Relaxed structures: amorphous Ge40In11Te49

A learned potential made each cell by melting and quenching, and DFT then relaxed it at 0 K.

A cell of the glass, with its volume free (Ge39In10Te48), relaxed in r2SCAN+rVV10:
97
Lattice="14.4224 0 0 0 14.4224 0 0 0 14.4224" pbc="T T T"
Ge 8.786 13.802 0.029
Ge 12.851 0.437 0.051
Te 14.029 2.81 0.502
Te 9.73 8.074 0.541
Ge 9.449 5.327 0.806
In 3.501 9.188 0.833
Te 6.008 0.84 0.9
Te 10.404 1.435 0.925
Ge 7.676 9.957 1.151
Ge 3.397 1.616 1.372
Te 0.66 10.287 1.451
Te 6.873 4.541 1.812
Ge 12.542 11.315 1.823
Te 13.798 6.682 2.242
Ge 5.958 6.979 2.241
Te 4.86 11.286 2.236
Te 9.222 12.127 2.335
Ge 1.816 12.582 2.365
Te 3.318 6.8 2.51
Te 13.581 13.74 2.584
In 11.268 7.748 2.849
Ge 12.121 4.064 3.454
Ge 7.054 13.326 3.469
Te 3.276 0.495 3.911
Te 1.114 3.562 4.036
Te 7.094 8.665 3.983
Ge 10.853 14.141 4.075
Te 9.875 5.571 4.17
Te 11.639 10.156 4.293
Te 8.491 1.151 4.387
Ge 5 2.644 4.551
Ge 0.345 7.14 4.695
Te 2.427 10.57 4.927
Ge 0.315 1.066 5.105
Ge 13.656 4.99 5.249
Ge 2.891 7.215 5.212
Te 12.016 1.893 5.262
Ge 3.266 4.525 5.275
In 4.29 12.607 5.491
Ge 13.447 8.906 5.832
In 7.445 3.765 5.93
Te 7.04 12.042 6.044
Ge 7.648 7.832 6.427
Ge 11.217 12.809 6.418
Ge 9.906 6.602 6.628
Ge 0.527 10.688 6.76
Ge 4.572 1.872 6.945
Te 13.82 13.079 6.909
In 8.028 0.146 7.005
Te 5.806 6.137 7.258
Ge 11.67 8.153 7.458
Ge 0.87 1.986 7.619
Te 3.197 14.086 7.673
Ge 10.846 10.587 7.836
Te 2.931 3.722 7.93
Te 13.75 4.246 7.86
In 11.376 2.655 8.182
Te 9.33 4.61 8.23
Te 1.081 7.518 8.158
Ge 7.073 9.434 8.371
Te 6.63 2.034 8.51
In 3.806 7.586 8.647
Te 10.422 14.338 8.553
Te 4.485 10.355 8.998
Ge 1.115 10.06 9.157
Te 8.728 11.266 9.482
Te 12.096 6.883 9.711
Te 12.79 10.99 9.685
Te 0.741 0.779 10.095
Te 7.75 7.563 10.153
Ge 3.128 13.946 10.493
Te 4.327 6.298 11.111
Ge 11.693 9.012 11.122
Te 4.094 1.995 11.193
Te 12.144 2.317 11.229
Te 0.696 4.643 11.236
Ge 9.18 9.402 11.366
Ge 5.005 9.393 11.571
Te 7.956 0.749 11.724
Ge 1.01 8.337 11.724
Te 6.208 12.023 12.014
Ge 1.661 2.461 12.618
Te 8.874 5.129 12.621
In 9.833 2.516 12.719
Ge 2.205 6.283 12.665
Te 2.664 10.311 12.722
Ge 6.104 2.194 12.936
Ge 12.936 4.396 12.879
Te 10.521 12.338 12.938
In 13.894 11.756 13.14
Ge 8.346 10.837 13.234
Te 13.197 8.669 13.252
Ge 5.883 4.763 13.58
Te 5.973 7.942 14.174
In 4.805 12.861 14.311
Te 2.208 14.035 14.338
Te 3.073 4.269 14.378

A cell of the glass, with its volume free (Ge40In12Te49), relaxed in r2SCAN+rVV10:
101
Lattice="14.5667 0 0 0 14.5667 0 0 0 14.5667" pbc="T T T"
In 9.603 14.563 0.342
Te 7.943 2.541 0.686
Te 0.316 3.979 0.746
Ge 9.724 11.379 0.851
Te 4.305 5.677 0.998
Te 6.039 9.928 1.099
Ge 8.571 9.057 1.3
Te 12.06 1.579 1.527
Ge 1.657 6.055 1.542
Te 12.412 11.326 1.577
Ge 0.514 8.404 1.792
Te 3.264 13.11 1.768
In 6.119 13.239 1.918
Ge 2.543 1.238 1.959
Te 10.735 5.124 2.491
Ge 6.54 1.222 2.579
Ge 8.035 5.693 2.688
Te 9.481 13.667 3.096
In 12.526 13.907 3.108
Ge 10.498 2.651 3.329
Te 2.842 8.943 3.328
Ge 4.48 6.621 3.545
Te 4.436 2.304 3.567
Te 8.7 8.109 3.826
Ge 6.103 9.08 3.927
Te 2.149 5.148 4.003
Te 13.581 7.908 4.046
Te 0.544 0.76 4.144
Ge 8.462 1.452 4.11
Te 6.449 11.753 4.45
Ge 12.601 5.216 4.789
Te 7.568 4.142 4.882
Ge 1.407 7.501 5.095
Ge 2.42 13.414 5.091
Te 10.93 10.531 5.207
Te 0.568 11.288 5.26
Ge 12.743 12.403 5.254
Te 11.765 2.472 5.601
In 8.946 12.515 5.89
Ge 8.802 0.653 6.52
Ge 6.139 5.818 6.468
Te 10.779 6.234 6.535
Ge 4.214 11.365 6.582
Te 6.079 0.49 6.731
Te 5.509 8.914 6.849
Ge 0.084 1.162 6.938
Te 3.964 4.136 6.917
Ge 9.598 3.739 7.02
Te 0.125 4.451 7.209
Te 12.437 13.865 7.407
Ge 2.006 7.728 7.573
Te 2.221 14.195 7.667
Ge 0.506 10.842 7.946
Te 13.98 8.365 8.051
In 10.797 9.169 8.061
Ge 5.721 12.784 8.089
Ge 2.862 10.008 8.294
Ge 4.331 1.908 8.49
Ge 7.674 9.073 8.511
Ge 2.242 5.419 8.69
Te 7.603 5.481 8.738
Te 8.168 11.79 8.672
Ge 12.737 5.447 8.846
Ge 12.985 11.792 9.02
In 9.93 0.239 9.173
Te 11.219 3.157 9.335
Ge 6.069 3.49 9.636
Ge 14.07 1.252 9.883
Ge 4.242 7.062 10.224
Te 4.909 13.421 10.481
Te 10.602 7.112 10.607
Te 1.958 2.062 10.729
Te 0.018 13.243 10.675
In 3.969 10.759 10.764
Te 7.848 1.909 10.857
Te 6.268 8.94 10.999
Te 14.522 5.602 11.089
Ge 9.602 4.424 11.156
In 13.485 8.485 11.173
Ge 1.453 10.005 11.501
Te 5.066 4.883 11.722
Ge 12.124 11.653 11.755
Te 10.795 14.115 12.128
Ge 12.83 1.341 12.201
Te 2.661 7.723 12.398
In 2.459 14.378 12.568
Ge 2.51 4.026 12.665
Te 9.66 10.492 12.772
Ge 10.293 7.959 13.028
In 6.452 1.229 13.199
Te 11.148 3.324 13.213
In 13.18 5.299 13.517
Ge 3.501 12.121 13.747
In 5.354 7.87 13.768
Te 7.03 13.116 13.772
Ge 13.488 12.246 13.865
Te 3.865 1.952 14.026
Te 1.171 10.786 14.089
Te 14.432 0.172 14.17
Te 8.324 6.737 14.28
Te 12.489 7.845 14.513

A cell of the glass, with its volume free (Ge39In10Te48), relaxed in r2SCAN+rVV10:
97
Lattice="14.4495 0 0 0 14.4495 0 0 0 14.4495" pbc="T T T"
In 1.714 9.019 0.101
Te 2.297 6.134 0.285
Te 4.541 9.401 0.316
Te 7.474 6.664 0.44
Te 10.132 9.797 0.434
Ge 13.683 9.618 1.069
Te 14.114 3.004 1.233
Ge 0.418 13.538 1.352
Ge 9.582 13.334 1.474
Te 4.67 3.47 1.736
Ge 7.758 9.269 1.698
Te 8.012 1.204 1.929
Ge 4.332 0.857 2.006
In 11.375 2.456 2.006
In 0.585 5.415 2.444
Ge 10.947 6.386 2.506
Te 11.86 14.233 2.601
Ge 7.274 3.815 2.901
Te 0.539 11.305 2.998
Te 1.948 0.66 3.185
Te 4.982 6.887 3.34
Te 13.324 7.437 3.32
Te 4.666 11.846 3.255
Te 8.665 11.851 3.593
Ge 6.135 0.593 3.738
Te 9.122 7.971 3.835
Te 10.309 4.152 3.95
Ge 12.628 12.066 4.487
Ge 2.368 12.749 4.515
In 4.565 9.43 4.632
Te 1.771 4.244 4.712
Ge 6.556 12.932 5.111
Te 6.155 2.802 5.191
Ge 3.361 6.126 5.33
Ge 6.976 6.532 5.399
Ge 10.297 12.71 5.597
Te 13.949 14.003 5.813
Te 8.864 0.458 6.112
Te 2.398 8.464 6.219
Te 13.1 9.957 6.2
In 10.49 8.87 6.252
Te 6.604 9.048 6.545
Te 12.648 2.938 6.831
In 9.645 3.27 6.756
Te 2.856 0.635 7.23
Ge 1.624 12.569 7.334
Te 4.831 5.44 7.365
Te 9.983 6.316 7.457
Ge 5.195 13.503 7.476
Ge 12.206 0.391 7.702
Te 9.448 11.115 7.718
Ge 4.48 8.081 8.198
Ge 12.175 11.598 8.252
Te 4.055 11.381 8.635
Te 13.981 7.665 8.804
Ge 9.415 14.201 8.8
Te 1.335 4.264 8.875
Ge 7.544 3.608 9.026
Ge 8.18 7.684 9.209
Ge 1.765 1.721 9.406
Ge 13.29 3.443 9.356
In 11.965 5.747 9.613
Te 6.752 13.84 9.728
Ge 13.843 0.847 9.759
Ge 12.511 9.617 9.813
Te 0.444 12.645 9.879
Te 9.781 2.315 9.968
Ge 5.983 1.873 10.352
Ge 1.6 6.663 10.787
Te 10.192 8.769 10.845
Ge 3.616 1.102 10.9
Te 7.872 5.585 10.972
Te 4.228 6.04 11.024
In 3.105 12.846 11.089
Te 6.621 9.794 11.15
Te 10.351 12.688 11.241
Te 1.92 9.309 11.6
Ge 10.445 6.269 11.843
Ge 13.786 9.739 11.938
Te 13.386 0.926 12.46
Ge 9.511 1.666 12.615
Ge 0.504 5.553 12.806
In 5.725 7.643 12.823
In 8.626 11.068 12.776
Te 6.825 1.62 12.909
Ge 4.903 11.333 12.92
Te 2.927 2.321 13.133
Ge 13.046 3.635 13.275
Te 13.079 7.478 13.294
Ge 11.04 14.118 13.4
Ge 5.179 3.878 13.522
Te 13.374 11.692 13.572
Ge 4.409 0.05 14.043
Te 10.229 3.77 14.093
Te 2.422 12.701 14.087
Ge 10.134 6.983 14.365
Te 6.796 12.482 14.424

A cell of the glass, with its volume free (Ge41In12Te50), relaxed in r2SCAN+rVV10:
103
Lattice="14.6867 0 0 0 14.6867 0 0 0 14.6867" pbc="T T T"
Te 5.836 1.012 0.027
Te 3.716 11.631 0.078
Ge 12.187 1.957 0.294
Te 14.477 9.284 0.251
Te 9.766 3.009 0.535
Te 13.722 4.123 0.593
Te 1.155 0.715 0.659
In 5.114 3.593 0.77
Ge 8.977 0.238 1.053
Ge 13.048 12.355 1.173
In 3.733 14.186 1.178
Ge 3.109 7.03 1.395
Ge 9.46 9.746 1.412
In 8.627 5.989 1.692
In 1.675 10.718 1.814
Ge 12.892 7.735 1.965
Ge 5.237 9.643 1.971
Te 8.133 12.144 2.038
Te 11.621 14.615 2.015
Te 3.455 4.785 2.765
Ge 7.134 0.565 3.086
Te 11.747 9.959 3.107
Te 0.469 12.742 3.268
Ge 9.928 2.733 3.373
Te 7.191 3.426 3.399
Te 7.093 7.977 3.443
Te 3.09 8.791 3.404
Ge 5.972 11.592 3.419
Te 11.181 5.137 3.817
Te 4.716 13.973 3.908
Te 0.135 6.855 4.059
Ge 13.907 4.241 4.307
In 5.675 5.729 4.419
Ge 10.258 12.773 4.425
Te 13.354 0.725 5.039
Te 2.031 2.494 5.079
Ge 10.533 8.448 5.137
Ge 13.969 11.045 5.197
Te 8.481 14.605 5.452
Ge 6.815 11.295 5.728
Ge 12.391 13.063 5.84
Ge 2.364 13.274 5.992
Te 9.364 10.765 6.104
Ge 0.883 0.58 6.426
Ge 11.14 5.329 6.604
Te 5.339 9.24 6.57
In 14.358 7.234 6.833
Te 4.43 5.931 6.904
Te 9.87 2.998 7.001
Ge 6.542 13.403 6.985
Ge 7.417 4.413 7.127
Te 13.676 4.449 7.133
In 3.621 3.282 7.222
Te 12.311 9.129 7.218
Te 8.672 7.256 7.302
Te 6.113 1.995 7.391
Te 0.846 11.609 7.472
In 3.068 10.015 8.21
In 3.854 13.722 8.315
Te 12.035 14.158 8.283
Ge 7.087 8.863 8.675
Te 1.762 7.524 8.824
In 14.525 0.883 8.913
Te 8.374 12.851 8.929
Ge 10.844 7.128 8.968
In 10.925 2.848 9.601
Ge 7.367 4.891 9.648
Te 2.218 3.12 9.728
Ge 5.199 1.014 9.843
Ge 11.275 12.246 10.017
Te 4.287 11.452 10.321
Te 6.151 7.121 10.433
Te 1.546 13.872 10.516
Ge 7.276 14.515 10.637
Te 10.013 9.157 10.73
In 7.087 10.739 10.701
Te 9.696 5.124 10.904
Te 13.681 10.966 10.969
Te 13.37 2.504 11.107
Ge 3.803 4.94 11.145
Ge 0.676 8.6 11.125
Te 6.008 3.248 11.278
Te 9.26 1.349 11.441
Te 13.489 6.591 11.396
Ge 3.083 1.163 11.524
Ge 10.938 14.031 11.853
Ge 8.526 7.485 12.4
Ge 12.178 8.891 12.462
Ge 1.072 11.969 12.54
Te 7.043 12.896 12.724
Te 3.071 8.219 12.787
Ge 12.777 0.598 12.946
Ge 1.251 2.131 13.028
Ge 11.987 5.111 13.355
Te 2.814 4.221 13.625
Te 7.011 9.486 13.589
Ge 9.503 13.388 13.733
Ge 14.331 13.576 13.95
Te 6.596 5.572 14.066
Te 10.784 11.16 14.156
Ge 1.234 6.885 14.301
Te 10.719 7.273 14.447
Ge 5.102 7.728 14.506

A cell of the glass, with its volume free (Ge39In10Te48), relaxed in r2SCAN+rVV10:
97
Lattice="14.2916 0 0 0 14.2916 0 0 0 14.2916" pbc="T T T"
Ge 1.976 8.288 0.073
Ge 8.231 11.086 0.109
Ge 12.396 0.961 0.293
Te 8.507 4.058 0.329
Te 11.67 7.188 0.265
Ge 3.812 11.617 0.275
Te 1.676 1.082 0.617
Ge 14.222 9.556 0.821
Ge 7.974 1.244 1.028
Ge 4.121 14.137 1.081
Ge 11.003 4.775 1.176
Te 7.994 8.591 1.23
Te 10.784 11.583 1.845
Te 0.502 12.025 1.843
Te 5.005 2.95 2.036
In 4.211 5.742 1.994
Te 3.825 9.611 2.065
Te 1.365 5.658 2.239
Te 6.855 12.689 2.15
Ge 10.212 8.987 2.742
Ge 12.011 0.303 2.81
Ge 2.271 2.49 2.956
Te 13.479 8.674 3.193
Te 9.475 1.343 3.274
In 6.475 9.88 3.445
Ge 12.842 11.21 3.51
Te 13.582 2.36 3.67
Ge 8.319 3.845 3.703
Te 10.694 5.24 3.843
Te 5.985 6.78 3.997
In 2.315 11.017 4.049
Ge 9.107 12.646 3.955
Te 2.818 14.225 4.145
Ge 5.584 13.795 4.478
Te 8.988 9.939 5.012
Ge 14.226 0.07 5.144
Te 2.202 7.894 5.051
Ge 12.208 3.634 5.726
Te 3.412 3.969 5.69
Te 4.801 11.397 5.722
Ge 5.474 2.152 5.787
Ge 14.26 5.338 5.755
Ge 4.217 6.499 5.906
Ge 12.117 11.173 5.939
Te 11.57 13.814 5.893
Te 12.695 7.613 6.291
Te 0.605 11.21 6.397
Te 7.721 3.628 6.466
Te 7.669 13.922 6.575
In 2.855 13.371 7.176
Ge 0.868 8.474 7.38
Ge 7.585 11.343 7.408
Te 0.633 1.104 7.531
Ge 9.109 1.544 7.799
Te 7.9 7.581 7.786
In 11.998 1.664 8.103
Te 4.706 1.12 8.311
In 5.172 7.05 8.299
Ge 2.735 3.194 8.394
Te 10.689 4.713 8.357
Te 0.592 5.448 8.442
Te 10.138 11.127 8.433
Ge 12.476 6.573 8.699
Ge 13.804 12.24 9.057
Ge 8.147 5.299 9.313
Te 6.194 12.205 9.651
Te 4.807 4.731 9.901
Te 3.755 8.931 9.877
Te 2.14 12.348 9.852
Ge 8.944 8.931 10.076
Te 7.72 1.769 10.245
Ge 11.551 8.315 10.197
Ge 12.297 13.959 10.272
Te 13.811 9.708 10.459
Ge 10.155 12.641 10.589
Ge 6.313 9.752 10.695
In 3.19 0.446 10.849
Te 1.386 2.568 11.067
Ge 7.879 13.485 11.418
In 3.34 6.553 11.513
Te 11.986 4.032 11.752
Te 8.498 6.535 11.808
Ge 11.116 6.659 12.074
In 9.486 2.73 12.245
Te 10.192 10.533 12.346
Te 0.633 6.636 12.366
Te 13.572 13.798 12.621
Te 5.146 0.335 12.875
Te 2.058 10.596 12.884
In 13.013 10.899 13.07
Te 5.822 10.354 13.248
Ge 2.536 3.088 13.378
Ge 5.149 3.342 13.561
Te 9.952 0.269 13.674
Te 5.129 6.355 13.695
Ge 12.804 3.456 14.227
Ge 0.792 4.666 14.177

A cell of the glass, with its volume free (Ge41In12Te50), relaxed in r2SCAN+rVV10:
103
Lattice="14.6915 0 0 0 14.6915 0 0 0 14.6915" pbc="T T T"
Ge 13.697 7.38 0.289
Ge 1.594 7.482 0.313
Te 12.269 9.494 0.684
In 5.831 0.573 0.822
Ge 3.192 11.358 0.797
Ge 7.941 8.504 0.99
Te 2.516 0.178 1.16
Ge 14.308 3.656 1.15
Te 8.844 1.839 1.443
Ge 6.955 12.62 1.591
In 7.237 4.389 1.656
Te 4.89 6.062 1.731
Ge 5.478 8.646 1.887
Te 9.347 6.364 1.977
Te 0.97 10.747 1.952
In 14.594 13.635 2.074
Te 13.056 1.574 2.348
Te 8.902 10.661 2.311
Te 2.18 3.562 2.461
Ge 1.653 6.175 2.455
Te 13.644 6.086 2.691
Te 4.711 11.659 2.953
Ge 9.701 0.121 3.384
Ge 3.612 14.184 3.408
Te 12.212 12.354 3.456
Ge 12.977 9.762 3.799
Ge 5.38 1.274 4.032
Te 2.727 7.739 4.244
Te 7.275 14.011 4.269
Te 7.243 3.83 4.605
Ge 4.88 5.837 4.555
Te 11.185 4.035 4.711
Te 6.69 7.907 4.66
Te 1.33 13.764 4.733
In 14.533 1.518 4.789
Ge 9.022 5.98 4.802
Ge 8.489 10.433 5.047
Ge 10.162 1.715 5.35
Te 10.749 8.879 5.359
Te 0.415 10.359 5.728
Te 1.049 3.669 5.994
Ge 13.364 7.208 6.074
Ge 12.483 12.669 6.146
Ge 1.127 7.846 6.396
Te 12.383 0.691 6.514
Te 4.457 1.232 6.603
Te 9.765 12.463 6.575
In 13.19 4.648 6.753
Te 4.188 10.743 7.134
Ge 6.575 7.877 7.267
In 6.043 3.453 7.421
In 6.757 13.734 7.436
Te 8.615 1.663 7.613
Te 4.534 6.27 7.585
Ge 10.553 10.116 7.782
Ge 6.585 10.186 8.288
Te 8.511 6.312 8.359
Ge 2.636 8.648 8.368
Ge 0.609 10.619 8.357
Te 1.004 13.269 8.401
Te 12.84 7.644 8.645
Ge 2.833 3.867 8.74
Ge 12.85 10.29 8.869
Te 12.066 4.008 9.341
In 3.537 12.437 9.348
Te 1.198 5.93 9.418
Ge 9.85 8.337 9.592
In 10.616 1.598 9.707
Te 1.171 1.928 9.727
Te 12.295 14.067 10.024
Te 5.309 3.504 10.308
In 6.345 6.144 10.378
Te 5.394 14.259 10.381
Te 5.53 8.952 10.548
Te 8.697 12.001 10.639
Ge 8.13 9.454 11.162
Ge 0.411 13.069 11.212
Ge 13.813 2.808 11.458
Te 12.538 10.011 11.536
Te 2.389 11.1 11.643
Ge 9.937 4.597 11.75
Ge 0.162 5.138 11.673
Ge 1.893 0.399 11.784
Ge 11.007 7.755 11.834
Te 8.92 1.981 12.029
In 11.253 12.528 12.11
Ge 7.514 13.504 12.621
Ge 4.238 0.293 12.718
Ge 13 6.449 12.763
Te 2.378 5.837 13.025
Te 7.775 6.087 12.961
Ge 9.037 8.475 13.299
Ge 3.863 12.565 13.388
Te 0.645 1.857 13.637
Te 6.248 11.333 13.711
Te 11.777 4.324 13.755
Te 13.891 13.018 13.921
Te 5.778 3.129 14.033
Ge 10.62 1.18 14.08
Ge 14.576 10.43 14.147
In 2.985 3.373 14.433
Te 3.832 8.979 14.387
Te 9.79 13.263 14.399
